Relaxed surfaces of LuMoO4 (C2/c)

Miller indices refer to the conventional cell with roughly a = 6.8 Å, b = 10.8 Å, c = 5.0 Å, beta = 131.4°. A slab's termination, or an adsorbate's site, needn't be the most stable one. Unless it was free, the lattice is the bulk crystal's, which may come from another functional.

A (010) slab (8 Lu, 8 Mo and 32 O atoms), relaxed in r2SCAN:
48
Lattice="5.1854 0 0 0.9052 10.006 0 0 0 25.1666" pbc="T T F"
O 1.157 0.182 7.596
O 4.265 2.324 7.605
O 1.609 5.185 7.596
O 4.717 7.327 7.605
Mo 0.12 1.249 8.625
Lu 2.935 3.753 8.597
Mo 0.572 6.252 8.625
Lu 3.387 8.756 8.597
O 3.951 0.153 9.406
O 1.464 2.354 9.409
O 4.403 5.156 9.406
O 1.917 7.357 9.409
O 4.104 2.712 10.279
O 1.748 4.806 10.269
O 4.556 7.715 10.279
O 2.201 9.809 10.268
Mo 0.339 3.754 10.963
Mo 0.792 8.757 10.963
Lu 2.705 1.253 11.302
Lu 3.158 6.256 11.302
O 4.406 0.053 12.095
O 1.006 2.455 12.099
O 4.859 5.056 12.095
O 1.459 7.458 12.099
O 1.813 0.049 13.068
O 3.598 2.452 13.072
O 2.265 5.052 13.068
O 4.051 7.455 13.072
Lu 0.114 1.251 13.865
Lu 0.566 6.254 13.865
Mo 2.932 3.753 14.203
Mo 3.385 8.756 14.203
O 1.523 2.701 14.898
O 4.353 4.795 14.887
O 1.976 7.704 14.898
O 4.806 9.798 14.887
O 1.355 0.15 15.758
O 4.054 2.351 15.76
O 1.807 5.153 15.758
O 4.506 7.354 15.76
Mo 2.699 1.256 16.542
Mo 3.152 6.258 16.542
Lu 5.522 3.754 16.57
Lu 5.975 8.757 16.57
O 3.74 0.18 17.562
O 1.662 2.322 17.571
O 4.192 5.183 17.561
O 2.115 7.325 17.571

A (130) slab (16 Lu, 16 Mo and 64 O atoms), relaxed in r2SCAN:
96
Lattice="9.6285 0 0 -1.887 9.8681 0 0 0 28.7004" pbc="T T F"
O 1.911 3.532 7.408
O 0.968 8.466 7.408
O 1.032 0.112 8.736
O 0.088 5.046 8.736
Mo 1.712 4.31 8.881
Mo 0.769 9.244 8.881
O 3.875 0.76 8.992
O 2.932 5.695 8.992
O 3.763 3.359 9.5
O 2.82 8.293 9.5
Lu 5.946 0.269 9.87
Lu 5.003 5.203 9.87
O 7.58 1.712 10.235
O 1.313 3.003 10.227
O 6.636 6.646 10.235
O 0.37 7.937 10.227
Lu 0.076 1.165 10.405
Lu -0.868 6.099 10.405
Mo 3.426 2.1 10.791
Mo 2.483 7.034 10.791
O 2.215 0.707 11.127
O 1.272 5.641 11.127
O 5.775 3.925 11.333
O 4.832 8.859 11.334
O 4.959 1.171 11.437
O 4.015 6.105 11.437
O 8.522 4.419 11.76
O 7.579 9.353 11.76
Mo 7.295 2.888 11.927
Mo 6.351 7.822 11.927
O 3.209 3.269 12.222
O 2.266 8.203 12.222
O -0.263 2.047 12.424
O -1.206 6.981 12.424
Lu 1.104 3.903 12.578
Lu 0.16 8.837 12.578
Lu 4.613 4.736 13.231
Lu 3.67 9.67 13.23
O 6.946 1.55 13.298
O 6.002 6.484 13.298
O 3.432 0.486 13.609
O 2.488 5.42 13.609
Mo 8.973 0.664 13.729
Mo 8.029 5.598 13.729
O 6.853 4.083 13.79
O 5.909 9.017 13.79
O -0.099 4.65 14.269
O -1.043 9.584 14.269
O 1.753 2.633 14.432
O 0.81 7.567 14.432
O 4.43 3.199 14.91
O 3.486 8.133 14.91
Mo 3.253 1.684 14.971
Mo 2.31 6.618 14.971
O 8.794 1.862 15.091
O 7.851 6.796 15.091
O 5.28 0.799 15.403
O 4.337 5.733 15.403
Lu 6.669 2.546 15.47
Lu 5.726 7.481 15.47
Lu 0.55 3.38 16.123
Lu -0.393 8.314 16.123
O 2.86 0.301 16.276
O 1.917 5.235 16.276
O 8.073 4.013 16.479
O 7.13 8.947 16.479
Mo 3.988 4.394 16.774
Mo 3.044 9.328 16.774
O 2.76 2.863 16.94
O 1.817 7.797 16.94
O 7.267 1.178 17.263
O 6.324 6.112 17.263
O 5.507 3.357 17.367
O 4.564 8.291 17.367
O 0.382 1.641 17.574
O -0.561 6.575 17.574
Mo 8.8 0.248 17.909
Mo 7.856 5.182 17.909
Lu 2.522 1.184 18.295
Lu 1.578 6.118 18.295
O 4.646 0.637 18.465
O 0.341 4.28 18.473
O 3.703 5.571 18.465
O -0.603 9.214 18.473
Lu 6.28 2.08 18.831
Lu 5.336 7.014 18.831
O 7.519 3.923 19.2
O 6.575 8.857 19.2
O 8.351 1.588 19.708
O 7.407 6.522 19.708
Mo -0.058 2.973 19.819
Mo -1.002 7.907 19.819
O 1.566 2.236 19.965
O 0.622 7.17 19.965
O -0.257 3.75 21.292
O -1.201 8.684 21.292

A (11-1) slab (8 Lu, 8 Mo and 32 O atoms), relaxed in r2SCAN:
48
Lattice="5.1854 0 0 -2.3662 5.9734 0 0 0 33.3907" pbc="T T F"
O -0.052 4.601 6.94
Mo -0.15 3.975 8.493
O 3.806 2.484 8.675
O 1.094 2.566 8.88
Lu -0.138 0.903 9.521
O -1.486 4.907 9.616
O 1.019 5.099 9.93
Lu 2.514 3.142 10.361
O 1.551 1.078 10.941
O 4.107 1.778 11.258
Mo -0.164 5.429 11.453
O 1.019 3.486 12.127
O -1.49 4.273 12.163
Mo -0.316 2.381 12.861
O 0.535 5.873 13.112
O 0.307 0.781 13.549
Lu 2.247 4.653 13.877
O 3.456 2.573 14.113
O 0.803 3.099 14.726
Lu 2.031 1.005 14.955
O -1.23 4.888 15.336
O 1.364 5.727 15.715
Mo -0.574 3.309 16.027
O 0.589 1.379 16.696
O 3.239 2.185 16.692
Mo 4.403 0.255 17.361
O 0.098 3.81 17.672
O 2.693 4.65 18.052
Lu 1.797 2.559 18.432
O 3.026 0.465 18.661
O 0.372 0.991 19.275
Lu -0.784 4.884 19.511
O 3.522 2.783 19.838
O 0.927 3.664 20.276
Mo 4.145 1.183 20.527
O 2.953 5.264 21.225
O 2.81 0.078 21.261
Mo 1.627 4.109 21.934
O -0.279 1.786 22.13
O 2.278 2.485 22.446
Lu 1.314 0.421 23.027
O 0.443 4.438 23.458
O 2.949 4.63 23.772
Lu 3.967 2.66 23.866
O 2.734 0.998 24.507
O 0.023 1.08 24.713
Mo 1.612 5.562 24.895
O 1.515 4.937 26.448

A (021) slab (16 Lu, 16 Mo and 64 O atoms), relaxed in r2SCAN with the first 38 atoms held:
96
Lattice="9.4582 0 0 0.3992 9.6203 0 0 0 27.3741" pbc="T T F"
Lu 8.72 4.668 11.537
Lu 4.19 9.479 11.537
Lu 2.837 3.385 11.614
Lu 7.766 8.195 11.614
O 2.005 1.302 11.75
Mo 6.439 2.076 11.72
O 6.933 6.112 11.75
Mo 1.909 6.886 11.72
O 8.656 2.431 12.438
O 4.618 4.5 12.42
O 4.126 7.241 12.438
O 9.546 9.31 12.42
O 1.382 4.797 12.679
O 6.311 9.607 12.679
O 6.295 2.473 13.566
O 1.766 7.283 13.566
O 3.551 0.03 13.808
O 3.06 2.771 13.826
O 8.48 4.84 13.808
O 7.988 7.581 13.826
Mo 5.768 0.385 14.526
O 0.744 1.159 14.496
Mo 1.239 5.195 14.526
O 5.673 5.969 14.496
Lu 4.84 3.885 14.631
Lu 9.769 8.695 14.631
Lu 8.416 2.602 14.708
Lu 3.887 7.412 14.708
O 7.583 0.518 14.843
Mo 2.559 1.292 14.814
O 3.054 5.328 14.843
Mo 7.488 6.102 14.814
O 4.776 1.647 15.532
O 0.738 3.717 15.514
O 9.705 6.457 15.532
O 5.667 8.527 15.514
O 6.961 4.014 15.773
O 2.432 8.824 15.773
O 1.502 4.322 7.482
O 6.43 9.132 7.482
O 2.174 1.579 7.916
O 7.103 6.389 7.916
O 8.606 2.605 7.983
O 4.076 7.415 7.983
O 5.854 2.293 8.348
O 1.325 7.103 8.348
Mo 0.949 2.996 8.53
Mo 5.877 7.805 8.53
Lu 7.539 0.797 8.595
Lu 3.01 5.608 8.595
Lu 6.892 4.211 8.667
Lu 2.363 9.02 8.668
Mo 4.056 1.931 8.866
Mo 8.985 6.741 8.866
O 3.864 0.109 9.283
O 3.048 3.468 9.341
O 8.793 4.919 9.283
O 7.977 8.278 9.341
O 0.257 0.614 9.525
O 5.186 5.425 9.524
O 0.712 3.104 10.424
O 5.641 7.915 10.424
O 7.433 0.791 10.7
O 6.988 3.589 10.67
O 2.903 5.601 10.7
O 2.458 8.399 10.67
O 4.613 1.95 10.95
O 9.542 6.76 10.95
Mo 0.17 1.155 11.366
Mo 5.098 5.966 11.366
O 2.432 1.755 16.591
O 7.36 6.565 16.591
O 4.691 4.132 16.899
O 9.619 8.942 16.899
O 8.591 1.89 16.993
O 4.061 6.7 16.993
O 6.153 0.504 17.614
O 1.624 5.314 17.615
Lu 4.428 2.008 17.694
Lu 0.94 3.105 17.657
Mo 6.802 4.403 17.677
Lu 9.356 6.818 17.694
Lu 5.869 7.915 17.657
Mo 2.272 9.213 17.677
Mo 7.93 0.433 18.012
Mo 3.401 5.243 18.012
O 8.581 4.588 18.067
O 4.052 9.398 18.067
O 1.165 0.937 18.558
O 6.295 2.998 18.568
O 2.971 3.377 18.558
O 6.093 5.748 18.558
O 1.765 7.808 18.568
O 7.899 8.188 18.558
O 8.166 1.008 19.572
O 3.637 5.818 19.572
